Relaxed structures from a DFT study of these cases:
- an O vacancy with 2 Al in place of 2 Hf beside it near the interface of monoclinic HfO2(001) on amorphous SiO2
- an O vacancy near the interface of monoclinic HfO2(001) on amorphous SiO2

They can include metastable forms and reference structures, such as a clean host or a free molecule. Learned potentials proposed many of the starting structures, and made any amorphous part.

A periodic cell (Al2Hf48O177Si39, charge -2), relaxed in r2SCAN:
266
Lattice="11.4649 0 0 0.1224 11.5557 0 0 0 26.6217" pbc="T T T"
O 10.519 1.812 0.121
O 0.535 4.065 0.069
O 2.893 8.633 0.104
O 7.947 8.802 0.104
O 3.472 11.315 0.078
O 1.176 6.716 0.214
O 6.207 4.159 0.313
O 2.793 2.289 0.511
O 9.64 5.3 0.498
O 0.597 9.297 0.532
O 7.47 0.234 0.626
Hf 5.693 11.392 0.718
O 5.459 7.004 0.763
Hf 3.551 6.769 0.994
Hf 10.006 8.999 1
Hf 0.8 2.217 1.248
Hf 7.801 4.471 1.276
Hf 9.139 0.764 1.425
Hf 4.769 3.189 1.41
Hf 0.141 5.565 1.602
Hf 2.428 10.092 1.561
O 3.64 4.878 1.746
Hf 6.837 7.962 1.693
O 1.21 0.301 1.769
O 8.346 2.665 1.822
O 5.886 9.712 1.89
O 10.642 7.334 2.006
O 5.497 1.425 2.36
O 10.151 10.667 2.405
O 7.764 6.15 2.474
O 0.932 3.758 2.554
O 3.31 8.343 2.561
O 8.631 8.651 2.728
O 10.837 1.726 2.758
O 6.321 3.995 2.835
O 1.708 6.254 2.8
O 3.892 10.958 2.758
O 3.582 2.849 3.238
O 10.328 5.089 3.222
O 8.159 0.538 3.288
O 1.268 9.727 3.265
O 5.906 7.567 3.5
Hf 7.174 2.28 3.72
Hf 2.637 4.606 3.721
Hf 9.508 6.957 3.741
Hf 0.358 11.547 3.682
Hf 4.86 9.341 3.757
Hf 3.998 1.043 4.045
Hf 1.783 7.916 4.136
Hf 8.692 10.284 4.124
Hf 10.884 3.338 4.189
Hf 6.339 5.675 4.207
O 1.96 0.786 4.389
O 8.882 3.009 4.528
O 4.341 5.388 4.462
O 6.679 10.009 4.46
O 11.242 7.521 4.573
O 5.891 1.31 5.032
O 1.336 3.626 5.097
O 8.25 5.919 5.127
O 3.656 8.245 5.129
O 10.574 10.545 5.051
O 4.4 10.723 5.332
O 11.178 1.459 5.364
O 6.634 3.774 5.393
O 2.079 6.067 5.403
O 8.979 8.383 5.381
O 3.621 2.015 5.912
O 1.366 8.963 5.88
O 8.304 11.296 5.925
O 10.521 4.378 5.966
O 5.976 6.582 6.057
Hf 1.616 1.716 6.315
Hf 6.305 10.933 6.321
Hf 8.503 4.041 6.388
Hf 3.934 6.352 6.391
Hf 10.868 8.604 6.384
Hf 5.346 2.737 6.74
Hf 3.106 9.646 6.727
Hf 9.925 0.393 6.756
Hf 0.797 5.044 6.833
Hf 7.722 7.343 6.833
O 2.125 11.424 7.005
O 4.387 4.518 7.107
O 6.751 9.119 7.115
O 9.015 2.231 7.168
O 11.349 6.847 7.268
O 6.245 1.023 7.648
O 1.67 3.316 7.686
O 4.007 7.98 7.699
O 10.892 10.258 7.651
O 8.602 5.63 7.781
O 4.802 10.5 7.914
O 0.115 1.242 8.011
O 7.038 3.603 7.997
O 2.47 5.902 8.022
O 9.367 8.181 8.051
O 1.948 9.259 8.412
O 8.81 0.051 8.523
O 4.334 2.426 8.555
O 11.193 4.676 8.656
O 6.706 7.032 8.68
Hf 7.941 1.851 8.942
Hf 1.102 11.07 8.918
Hf 3.356 4.221 8.985
Hf 5.625 8.786 8.985
Hf 10.26 6.512 9.121
Hf 4.728 0.562 9.271
Hf 0.234 2.838 9.436
O 2.764 0.191 9.546
Hf 7.112 5.204 9.462
Hf 2.485 7.602 9.485
Hf 9.336 9.819 9.457
O 7.337 9.538 9.78
O 9.685 2.335 9.928
O 5.111 4.862 9.855
O 0.528 7.103 9.999
O 2.072 3.232 10.226
O 4.453 7.547 10.174
O 11.239 10.16 10.231
O 6.572 0.838 10.257
O 8.997 5.369 10.412
O 7.359 3.277 10.525
O 5.023 10.127 10.581
O 0.702 0.944 10.683
O 2.788 5.625 10.656
O 9.649 7.961 10.711
O 2.189 8.95 10.991
O 4.248 1.489 11.095
O 8.939 10.961 11.191
Al 2.557 0.703 11.334
O 11.287 3.781 11.29
O 6.729 6.138 11.467
Hf 9.232 3.599 11.607
Hf 4.683 6.059 11.57
Hf 0.152 8.397 11.725
Hf 6.955 10.457 11.652
Hf 6.04 2.235 11.761
Hf 10.668 0.082 11.891
Al 3.653 9.806 11.88
Hf 1.649 4.429 11.979
O 4.881 3.892 12.415
Hf 8.38 7.067 12.362
O 7.524 8.801 12.466
O 4.012 8.133 12.736
O 9.527 1.714 12.781
O 10.971 9.916 12.758
O 7.118 0.695 12.875
O 2.487 2.862 12.886
O 1.403 7.479 12.941
O 7.5 3.126 13.04
O 9.439 4.86 13.115
O 10.385 7.107 13.125
O 5.269 10.612 13.064
O 3.34 5.754 13.182
O 0.371 0.727 13.441
Si 3.941 3.101 13.507
O 0.609 5.026 13.517
Si 2.86 7.278 13.53
O 4.837 1.702 13.618
Si 8.136 1.755 13.623
Si 10.652 5.643 13.86
Si 4.937 0.141 14.225
O 7.915 6.767 14.313
O 1.575 10.008 14.407
Si 0.638 11.345 14.696
O 3.85 3.638 15
O 3.719 11.438 15.044
O 2.724 7.677 15.12
O 8.093 1.714 15.252
O 10.672 10.853 15.33
O 6.04 0.228 15.41
O 10.53 5.407 15.477
O 9.123 8.706 15.589
Si 1.789 8.91 15.586
Si 8.139 7.419 15.745
O 1.3 0.493 15.975
O 0.284 8.534 16.049
Si 10.418 9.476 16.13
Si 6.791 1.407 16.209
O 5.895 2.763 16.43
Si 4.54 3.676 16.44
O 6.732 7.859 16.397
Si 2.817 11.317 16.363
O 4.728 5.251 16.76
O 2.555 9.759 16.761
O 8.759 6.465 16.939
Si 10.16 5.673 17.019
O 3.463 3.124 17.515
O 3.422 0.483 17.61
O 7.161 0.822 17.677
O 11.343 6.562 17.683
O 4.518 7.787 17.653
O 10.148 9.851 17.673
Si 6.053 8.332 17.761
Si 4.083 6.236 17.878
O 6.347 9.909 17.871
O 2.482 6.115 18.011
O 10.036 4.424 18.099
Si 3.067 1.847 18.4
O 1.495 1.846 18.747
Si 1.062 6.343 18.745
Si 7.01 11.129 18.694
Si 10.029 10.51 19.116
O 10.798 0.303 19.222
O 6.598 7.677 19.163
O 4.79 5.737 19.255
O 8.444 10.785 19.397
Si 10.672 4.263 19.609
O 0.633 5.05 19.635
O 3.977 1.88 19.726
O 1.156 7.652 19.67
Si 0.344 1.421 19.8
O 5.889 11.441 19.818
O 10.908 2.732 20.048
Si 6.035 6.426 20.016
O 10.671 9.457 20.178
O 7.25 5.396 20.251
O 1.819 10.028 20.469
Si 0.67 8.874 20.573
Si 4.784 0.842 20.659
O 9.715 4.87 20.777
O 1.095 0.903 21.161
O 3.633 0.015 21.489
O 5.819 1.697 21.546
Si 8.266 5.013 21.452
O 5.428 6.818 21.479
Si 2.169 11.19 21.558
O 5.196 4.183 21.998
O 7.733 3.596 22.1
O 0.584 8.405 22.122
Si 6.24 3 22.378
Si 5.022 5.695 22.573
O 8.259 6.21 22.574
O 1.727 10.585 23.02
O 3.54 5.827 23.138
Si 0.767 9.31 23.445
O 6.023 5.829 23.835
O 6.096 2.489 23.916
Si 7.416 6.614 23.925
O 10.792 9.8 23.966
O 7.123 8.17 24.224
O 10.137 0.684 24.344
O 11.227 2.974 24.433
O 1.748 4.603 24.387
O 8.293 10.396 24.507
O 3.563 1.444 24.594
Si 3.236 5.163 24.597
O 1.364 8.396 24.626
O 10.773 5.51 24.753
Si 9.818 10.748 24.822
Si 4.845 2.434 24.924
O 4.194 3.901 24.959
Si 0.353 4.336 25.083
Si 11.107 1.593 25.221
O 8.209 6.023 25.204
Si 7.279 9.396 25.302
O 1.15 1.048 25.642
O 3.444 6.223 25.733
O 5.953 10.186 25.724
Si 9.719 6.219 25.753
Si 2.78 1.089 25.978
O 10.164 7.728 25.996
Si 1.392 8.201 26.223
O 5.251 1.828 26.385
O 9.987 10.745 26.434

A periodic cell (Al2Hf48O177Si39), relaxed in r2SCAN:
266
Lattice="11.4649 0 0 0.1224 11.5557 0 0 0 26.6217" pbc="T T T"
O 10.501 1.855 0.117
O 0.524 4.104 0.066
O 2.895 8.668 0.103
O 7.946 8.85 0.111
O 3.458 11.346 0.091
O 1.192 6.752 0.22
O 6.18 4.185 0.309
O 2.789 2.324 0.516
O 9.642 5.335 0.524
O 0.601 9.334 0.528
O 7.467 0.278 0.633
Hf 5.693 11.428 0.689
O 5.479 7.034 0.77
Hf 3.567 6.808 0.96
Hf 10.008 9.042 0.985
Hf 0.792 2.265 1.231
Hf 7.779 4.522 1.258
Hf 9.138 0.812 1.415
Hf 4.747 3.22 1.387
Hf 0.145 5.612 1.591
Hf 2.425 10.13 1.558
O 3.63 4.926 1.75
Hf 6.844 8.015 1.69
O 1.208 0.344 1.782
O 8.334 2.719 1.823
O 5.875 9.756 1.893
O 10.649 7.384 2.012
O 5.496 1.48 2.368
O 10.153 10.721 2.414
O 0.933 3.808 2.547
O 7.771 6.198 2.482
O 3.314 8.389 2.579
O 8.636 8.704 2.732
O 10.838 1.781 2.758
O 6.317 4.057 2.835
O 1.697 6.31 2.824
O 3.883 11.005 2.774
O 3.57 2.892 3.232
O 10.346 5.151 3.243
O 8.166 0.595 3.297
O 1.273 9.776 3.284
O 5.916 7.622 3.512
Hf 0.244 0.043 3.669
Hf 7.176 2.336 3.698
Hf 2.649 4.66 3.697
Hf 9.524 7.012 3.728
Hf 4.864 9.392 3.752
Hf 4.005 1.094 4.028
Hf 1.798 7.971 4.138
Hf 8.703 10.34 4.109
Hf 10.891 3.393 4.167
Hf 6.348 5.728 4.189
O 1.967 0.83 4.414
O 8.886 3.073 4.526
O 4.348 5.446 4.473
O 6.687 10.078 4.456
O 11.255 7.602 4.579
O 5.897 1.357 5.04
O 1.34 3.688 5.09
O 8.258 5.971 5.136
O 10.585 10.594 5.066
O 3.678 8.296 5.17
O 4.403 10.773 5.346
O 11.187 1.514 5.365
O 6.636 3.825 5.395
O 2.093 6.131 5.414
O 8.983 8.435 5.387
O 3.629 2.098 5.9
O 1.395 9.025 5.933
O 8.32 11.347 5.938
O 10.533 4.429 5.975
O 5.994 6.638 6.069
Hf 1.631 1.795 6.293
Hf 6.319 11.003 6.294
Hf 8.515 4.101 6.364
Hf 3.957 6.426 6.375
Hf 10.881 8.682 6.364
Hf 9.944 0.454 6.736
Hf 5.354 2.785 6.718
Hf 3.133 9.716 6.749
Hf 0.806 5.129 6.785
Hf 7.746 7.389 6.805
O 4.408 4.583 7.112
O 6.753 9.165 7.095
O 2.19 11.518 7.068
O 9.024 2.288 7.161
O 11.348 6.918 7.249
O 6.26 1.091 7.655
O 1.672 3.418 7.678
O 10.926 10.327 7.678
O 8.631 5.697 7.794
O 4.042 8.024 7.781
O 4.822 10.57 7.92
O 0.133 1.332 7.999
O 7.057 3.672 8
O 2.498 6.003 8.029
O 9.385 8.254 8.058
O 8.856 0.129 8.536
O 4.321 2.47 8.545
O 2.056 9.384 8.524
O 11.211 4.792 8.65
O 6.72 7.076 8.7
Hf 7.935 1.911 8.909
Hf 3.388 4.305 8.924
Hf 5.709 8.847 8.934
Hf 1.16 11.192 8.933
Hf 10.283 6.597 9.094
Hf 4.739 0.604 9.279
Hf 0.158 2.954 9.366
Hf 7.155 5.249 9.449
Hf 9.437 9.902 9.412
Hf 2.558 7.665 9.496
O 2.749 0.363 9.716
O 7.428 9.604 9.717
O 5.142 4.922 9.846
O 9.676 2.454 9.899
O 0.596 7.262 9.919
O 6.582 0.865 10.246
O 2.09 3.245 10.195
O 11.338 10.251 10.244
O 9.012 5.439 10.433
O 4.525 7.74 10.404
O 7.365 3.315 10.54
O 5.105 10.179 10.515
O 2.861 5.648 10.615
O 0.654 1.164 10.669
O 9.752 7.999 10.743
Al 2.454 1.667 11.004
O 4.277 1.608 11.078
O 11.289 3.933 11.25
O 2.353 9.023 11.165
O 9.004 10.989 11.175
O 6.76 6.103 11.533
Hf 9.233 3.644 11.616
Hf 4.746 5.919 11.637
Hf 7.053 10.466 11.579
Hf 0.192 8.363 11.74
Al 4.075 9.188 11.711
Hf 6.111 2.216 11.779
Hf 10.738 0.092 11.879
Hf 1.582 4.632 12.016
Hf 8.445 7.058 12.369
O 7.503 8.776 12.381
O 4.937 3.814 12.474
O 1.51 6.976 12.531
O 2.481 2.785 12.619
O 10.986 9.89 12.715
O 7.143 0.648 12.85
O 9.6 1.68 12.809
O 4.093 7.764 12.882
O 5.104 10.461 12.931
O 7.571 3.069 13.048
O 9.412 4.925 13.115
O 3.314 5.458 13.233
O 10.509 7.1 13.164
O 0.626 0.618 13.311
Si 3.887 2.964 13.435
O 4.747 1.537 13.549
Si 2.792 6.977 13.514
Si 8.189 1.682 13.63
O 0.553 4.856 13.652
Si 10.64 5.618 13.939
Si 4.997 11.524 14.154
O 8.049 6.861 14.321
O 1.55 9.836 14.3
Si 0.707 11.249 14.593
O 3.65 3.393 14.941
O 2.389 7.431 15.014
O 3.709 11.213 15.025
O 10.665 10.92 15.137
O 8.065 1.596 15.243
O 6.047 0.049 15.264
O 10.464 5.405 15.537
Si 1.63 8.77 15.527
O 8.943 8.969 15.594
Si 8.161 7.549 15.759
O 1.327 0.316 15.922
O 11.551 8.55 15.948
Si 6.722 1.238 16.136
Si 10.325 9.632 16.056
O 5.768 2.562 16.288
O 6.687 7.788 16.346
Si 4.405 3.466 16.363
Si 2.812 11.106 16.356
O 4.619 5.041 16.662
O 2.486 9.539 16.683
O 8.898 6.728 16.977
Si 10.205 5.788 17.085
O 3.356 2.905 17.445
O 3.39 0.264 17.612
O 7.06 0.677 17.612
O 4.498 7.599 17.582
O 10.224 10.12 17.574
O 11.495 6.577 17.658
Si 5.996 8.226 17.724
Si 4.115 6.04 17.846
O 6.204 9.814 17.849
O 2.534 5.945 18.092
O 10 4.578 18.188
Si 3.004 1.647 18.379
O 1.435 1.615 18.727
Si 6.931 11.006 18.669
Si 1.14 6.327 18.797
O 6.59 7.596 19.108
Si 9.988 10.491 19.108
O 4.935 5.541 19.152
O 8.376 10.627 19.326
O 10.653 0.3 19.452
O 3.943 1.763 19.674
Si 10.675 4.31 19.671
O 0.627 5.098 19.717
O 1.286 7.662 19.678
O 5.869 11.358 19.832
Si 0.301 1.391 19.863
O 10.944 2.763 20.002
Si 6.074 6.335 19.976
O 10.666 9.328 20.021
O 7.326 5.38 20.283
Si 0.675 8.869 20.537
O 1.756 10.089 20.463
Si 4.772 0.786 20.657
O 9.756 4.843 20.895
O 1.093 0.952 21.229
O 5.388 6.76 21.393
O 5.809 1.688 21.497
Si 8.289 4.992 21.521
O 3.744 11.551 21.521
Si 2.148 11.21 21.585
O 5.187 4.162 21.992
O 7.725 3.576 22.138
O 0.541 8.435 22.096
Si 6.226 2.974 22.36
Si 5.006 5.682 22.537
O 8.267 6.196 22.635
O 1.714 10.584 23.036
O 3.528 5.826 23.111
Si 0.743 9.315 23.434
O 5.993 5.859 23.81
O 6.061 2.453 23.894
Si 7.393 6.62 23.953
O 10.777 9.809 23.977
O 7.119 8.183 24.242
O 10.137 0.709 24.338
O 11.223 3.005 24.429
O 1.73 4.658 24.395
O 8.283 10.428 24.508
O 3.533 1.454 24.593
Si 3.233 5.184 24.578
O 1.345 8.398 24.617
O 10.736 5.534 24.76
Si 9.812 10.776 24.815
Si 4.82 2.44 24.905
O 4.177 3.911 24.95
Si 0.335 4.373 25.076
Si 11.093 1.627 25.215
O 8.163 6.042 25.263
Si 7.277 9.422 25.296
O 1.131 1.09 25.673
O 3.466 6.244 25.717
O 5.949 10.213 25.726
Si 9.692 6.242 25.767
Si 2.764 1.116 25.983
O 10.149 7.75 26.012
Si 1.394 8.235 26.214
O 5.232 1.847 26.377
O 9.98 10.786 26.435

A periodic cell (Al2Hf48O177Si39), relaxed in r2SCAN:
266
Lattice="11.4649 0 0 0.1224 11.5557 0 0 0 26.6217" pbc="T T T"
O 10.481 1.85 0.121
O 0.517 4.097 0.066
O 2.87 8.663 0.093
O 7.926 8.842 0.118
O 3.436 11.339 0.088
O 1.172 6.742 0.223
O 6.149 4.182 0.322
O 2.766 2.316 0.518
O 9.616 5.316 0.528
O 0.573 9.319 0.523
O 7.437 0.267 0.633
O 5.456 7.031 0.745
Hf 5.663 11.416 0.698
Hf 3.547 6.799 0.945
Hf 9.981 9.027 0.992
Hf 0.768 2.248 1.238
Hf 7.752 4.503 1.271
Hf 9.107 0.799 1.421
Hf 4.716 3.212 1.402
Hf 0.115 5.598 1.599
Hf 2.391 10.115 1.555
Hf 6.814 7.997 1.693
O 1.175 0.328 1.784
O 8.299 2.698 1.833
O 3.599 4.923 1.756
O 5.849 9.74 1.897
O 10.617 7.368 2.021
O 5.459 1.462 2.375
O 10.116 10.701 2.414
O 7.734 6.178 2.488
O 0.895 3.788 2.554
O 3.271 8.365 2.566
O 8.601 8.68 2.739
O 10.802 1.76 2.76
O 6.281 4.033 2.845
O 1.647 6.282 2.845
O 3.849 10.985 2.766
O 3.528 2.872 3.237
O 10.301 5.125 3.241
O 8.123 0.569 3.299
O 1.232 9.751 3.278
O 5.864 7.588 3.499
Hf 0.197 0.016 3.671
Hf 7.131 2.309 3.713
Hf 2.607 4.637 3.713
Hf 9.477 6.984 3.739
Hf 4.817 9.362 3.747
Hf 3.962 1.068 4.034
Hf 1.746 7.949 4.141
Hf 8.652 10.313 4.116
Hf 10.847 3.37 4.173
Hf 6.304 5.703 4.2
O 1.924 0.799 4.417
O 8.844 3.049 4.533
O 4.305 5.415 4.487
O 6.639 10.027 4.473
O 11.207 7.559 4.595
O 5.849 1.324 5.05
O 1.295 3.656 5.103
O 8.207 5.944 5.147
O 10.534 10.565 5.062
O 3.626 8.264 5.158
O 4.349 10.742 5.329
O 11.139 1.483 5.364
O 6.587 3.789 5.409
O 2.048 6.097 5.438
O 8.932 8.405 5.398
O 3.579 2.058 5.913
O 1.337 8.996 5.924
O 8.264 11.318 5.937
O 10.488 4.411 5.981
O 5.941 6.62 6.072
Hf 1.582 1.75 6.296
Hf 6.26 10.961 6.306
Hf 8.464 4.075 6.372
Hf 3.911 6.393 6.391
Hf 10.829 8.645 6.375
Hf 9.886 0.423 6.734
Hf 5.302 2.737 6.745
Hf 3.086 9.681 6.736
Hf 0.76 5.089 6.803
Hf 7.681 7.373 6.839
O 4.351 4.544 7.127
O 2.119 11.472 7.071
O 8.976 2.264 7.166
O 6.712 9.151 7.15
O 11.328 6.887 7.284
O 6.215 1.039 7.676
O 1.625 3.374 7.699
O 10.868 10.3 7.667
O 8.577 5.663 7.813
O 3.974 8.002 7.761
O 4.736 10.532 7.882
O 0.077 1.287 7.991
O 6.998 3.645 8.009
O 2.455 5.963 8.069
O 9.349 8.208 8.054
O 8.782 0.097 8.529
O 1.977 9.32 8.511
O 4.293 2.437 8.573
O 11.151 4.729 8.665
O 6.645 7.033 8.711
Hf 7.874 1.889 8.918
Hf 3.348 4.221 8.934
Hf 1.098 11.127 8.932
Hf 5.609 8.833 8.999
Hf 10.23 6.545 9.094
Hf 4.723 0.49 9.333
Hf 0.114 2.877 9.357
Hf 9.326 9.873 9.405
Hf 7.085 5.219 9.459
Hf 2.49 7.618 9.469
O 2.705 0.286 9.712
O 7.405 9.442 9.784
O 9.624 2.414 9.904
O 5.062 4.89 9.879
O 0.535 7.14 9.999
O 2.07 3.105 10.217
O 11.233 10.178 10.236
O 6.589 0.871 10.28
O 4.374 7.589 10.331
O 5.192 10.277 10.401
O 7.311 3.31 10.549
O 8.955 5.401 10.459
O 0.582 1.079 10.622
O 2.718 5.556 10.687
O 9.648 7.945 10.728
Al 2.429 1.515 11.033
O 4.252 1.517 11.137
O 2.063 9.081 11.122
O 8.963 10.954 11.186
O 11.273 3.808 11.275
O 6.671 6.11 11.54
Hf 9.2 3.63 11.599
Hf 4.659 5.984 11.592
Hf 6.942 10.425 11.614
Hf 11.482 8.328 11.706
Hf 10.683 0.03 11.843
Hf 6.098 2.183 11.808
Hf 1.604 4.386 11.97
Hf 8.36 7.049 12.362
O 4.906 3.781 12.499
O 7.521 8.762 12.451
O 2.485 2.662 12.693
Al 2.786 8.997 12.668
O 11.022 9.876 12.773
O 7.194 0.661 12.89
O 9.681 1.625 12.864
O 7.625 3.057 13.023
O 1.548 7.544 12.973
O 5.325 10.548 12.998
O 0.902 0.449 13.095
O 9.469 4.841 13.143
O 10.443 7.092 13.108
O 3.969 7.742 13.133
O 3.194 5.385 13.218
Si 3.907 2.919 13.481
O 0.647 5.098 13.526
Si 8.25 1.686 13.645
O 4.795 1.535 13.655
Si 2.742 6.804 13.786
Si 10.648 5.642 13.899
O 1.898 9.735 14.224
Si 5.205 11.536 14.232
O 8.101 6.835 14.353
Si 0.95 11.226 14.458
O 3.667 3.399 14.979
O 10.939 10.945 15.087
O 3.993 10.998 15.134
O 8.181 1.701 15.273
O 2.494 7.273 15.332
O 6.211 0.15 15.369
O 10.572 5.414 15.509
O 9.077 9.023 15.482
Si 1.77 8.7 15.61
O 1.601 0.35 15.724
Si 8.276 7.612 15.735
O 0.195 8.579 15.842
Si 10.451 9.679 15.976
Si 6.852 1.37 16.195
O 5.876 2.685 16.298
Si 4.482 3.537 16.365
O 6.833 7.885 16.383
Si 2.987 11.112 16.363
O 4.654 5.13 16.596
O 2.5 9.592 16.742
O 9.063 6.831 16.948
Si 10.325 5.833 17.054
O 3.486 2.974 17.498
O 10.318 10.164 17.493
O 3.479 0.323 17.623
O 0.181 6.594 17.606
O 4.606 7.675 17.566
O 7.148 0.818 17.689
Si 6.102 8.312 17.739
Si 4.218 6.112 17.82
O 6.283 9.908 17.844
O 10.08 4.649 18.178
O 2.655 5.992 18.152
Si 3.099 1.706 18.4
O 1.522 1.678 18.704
Si 7.013 11.089 18.678
Si 1.235 6.355 18.803
Si 10.08 10.533 19.037
O 5.086 5.577 19.075
O 6.66 7.687 19.142
O 8.475 10.675 19.276
O 10.756 0.337 19.376
O 4.012 1.782 19.713
Si 10.733 4.353 19.668
O 0.687 5.14 19.72
O 1.351 7.696 19.676
Si 0.38 1.434 19.833
O 10.742 9.363 19.948
O 5.954 11.388 19.861
O 11.009 2.799 19.969
Si 6.152 6.391 19.97
O 7.404 5.445 20.294
Si 0.728 8.905 20.522
O 1.818 10.115 20.462
Si 4.838 0.797 20.691
O 9.807 4.852 20.902
O 1.157 0.981 21.201
O 5.393 6.765 21.364
O 3.676 0.003 21.538
O 5.871 1.69 21.539
Si 8.342 5.021 21.538
Si 2.196 11.234 21.59
O 5.21 4.165 21.962
O 0.546 8.477 22.076
O 7.753 3.613 22.152
Si 6.258 3 22.382
Si 5.013 5.683 22.509
O 8.31 6.22 22.656
O 1.724 10.608 23.032
O 3.534 5.817 23.085
Si 0.744 9.34 23.429
O 6.005 5.856 23.775
O 6.067 2.494 23.918
Si 7.396 6.624 23.957
O 10.775 9.831 23.966
O 7.104 8.181 24.247
O 10.109 0.715 24.346
O 11.22 3 24.428
O 1.71 4.676 24.376
O 8.271 10.418 24.51
O 3.526 1.459 24.594
Si 3.219 5.19 24.558
O 1.326 8.404 24.608
O 10.714 5.521 24.765
Si 9.796 10.777 24.82
Si 4.81 2.451 24.915
O 4.155 3.917 24.942
Si 0.327 4.37 25.078
Si 11.076 1.626 25.22
O 8.141 6.033 25.272
Si 7.26 9.419 25.305
O 1.115 1.08 25.669
O 3.446 6.256 25.692
O 5.929 10.207 25.728
Si 9.672 6.227 25.775
Si 2.748 1.113 25.981
O 10.128 7.736 26.014
Si 1.37 8.225 26.208
O 5.211 1.849 26.385
O 9.962 10.775 26.437
